Relaxed structures: Pm-3m FeCo(110) on P42/ncm AuBr(001)

3 cells of FeCo(110) on 2 of AuBr(001), with [1-10] along [100]; the film is strained by +4.6% and −1.4% in the plane and −1.8% along its normal. The learned potential PET-MAD placed the film on the substrate, for up to three pairs of terminations. DFT then relaxed up to 6 Å on each side of the interface, with the rest of the substrate held and the rest of the film rigid, and the same atoms of each slab alone.

The interface (12 Au, 12 Br, 18 Co and 18 Fe atoms), relaxed in r2SCAN+rVV10:
60
Lattice="4.1836 0 0 0 8.3673 0 0 0 43.2" pbc="T T F"
Br 0.002 2.089 7.116
Br 0.002 6.273 7.116
Au 1.048 1.041 9.109
Au 3.141 3.131 9.111
Au 1.048 5.225 9.109
Au 3.141 7.314 9.111
Br 2.095 4.176 11.095
Br 2.095 8.36 11.095
Br 0 2.092 13.398
Br 0 6.276 13.398
Au 3.138 1.046 15.384
Au 1.046 3.138 15.384
Au 3.138 5.23 15.384
Au 1.046 7.321 15.384
Br 2.092 0 17.37
Br 2.092 4.184 17.37
Br 0.016 2.347 19.588
Br 0.448 6.031 20.114
Au 1.24 0.947 21.536
Au 3.222 7.649 21.566
Au 3.272 2.758 21.855
Au 1.624 5.125 22.041
Br 2.627 4.015 24.081
Br 1.105 7.74 24.461
Fe 1.371 0.882 26.396
Fe 1.367 3.509 26.35
Fe 1.354 6.227 26.403
Co 3.456 7.728 26.365
Co 3.47 2.167 26.505
Co 3.483 4.902 26.454
Fe 3.454 0.745 28.343
Fe 3.456 6.344 28.334
Co 1.364 7.725 28.345
Co 1.365 2.159 28.391
Fe 3.461 3.548 28.38
Co 1.362 4.931 28.376
Fe 1.363 0.753 30.354
Co 3.457 2.148 30.37
Fe 1.367 3.548 30.371
Co 3.458 4.948 30.365
Fe 1.364 6.34 30.351
Co 3.458 7.728 30.358
Fe 3.458 0.759 32.343
Co 1.366 2.154 32.343
Fe 3.458 3.549 32.343
Co 1.366 4.943 32.343
Fe 3.458 6.338 32.343
Co 1.366 7.732 32.343
Fe 1.366 0.759 34.307
Co 3.458 2.154 34.307
Fe 1.366 3.549 34.307
Co 3.458 4.943 34.307
Fe 1.366 6.338 34.307
Co 3.458 7.732 34.307
Fe 3.458 0.759 36.271
Co 1.366 2.154 36.271
Fe 3.458 3.549 36.271
Co 1.366 4.943 36.271
Fe 3.458 6.338 36.271
Co 1.366 7.732 36.271

The strained slab of Pm-3m FeCo(110) alone (18 Co and 18 Fe atoms), relaxed in r2SCAN+rVV10:
36
Lattice="4.1836 0 0 0 8.3673 0 0 0 23.04" pbc="T T F"
Fe 1.823 1.502 6.544
Fe 1.823 4.291 6.544
Fe 1.823 7.08 6.544
Co 3.915 0.107 6.626
Co 3.915 2.896 6.626
Co 3.915 5.685 6.626
Co 1.826 0.107 8.53
Fe 3.918 1.502 8.504
Co 1.826 2.896 8.53
Fe 3.918 4.291 8.504
Co 1.826 5.685 8.53
Fe 3.918 7.08 8.504
Co 3.913 0.107 10.524
Fe 1.821 1.502 10.514
Co 3.913 2.896 10.524
Fe 1.821 4.291 10.514
Co 3.913 5.685 10.524
Fe 1.821 7.08 10.514
Co 1.823 0.107 12.502
Fe 3.915 1.502 12.502
Co 1.823 2.896 12.502
Fe 3.915 4.291 12.502
Co 1.823 5.685 12.502
Fe 3.915 7.08 12.502
Co 3.915 0.107 14.466
Fe 1.823 1.502 14.466
Co 3.915 2.896 14.466
Fe 1.823 4.291 14.466
Co 3.915 5.685 14.466
Fe 1.823 7.08 14.466
Co 1.823 0.107 16.43
Fe 3.915 1.502 16.43
Co 1.823 2.896 16.43
Fe 3.915 4.291 16.43
Co 1.823 5.685 16.43
Fe 3.915 7.08 16.43
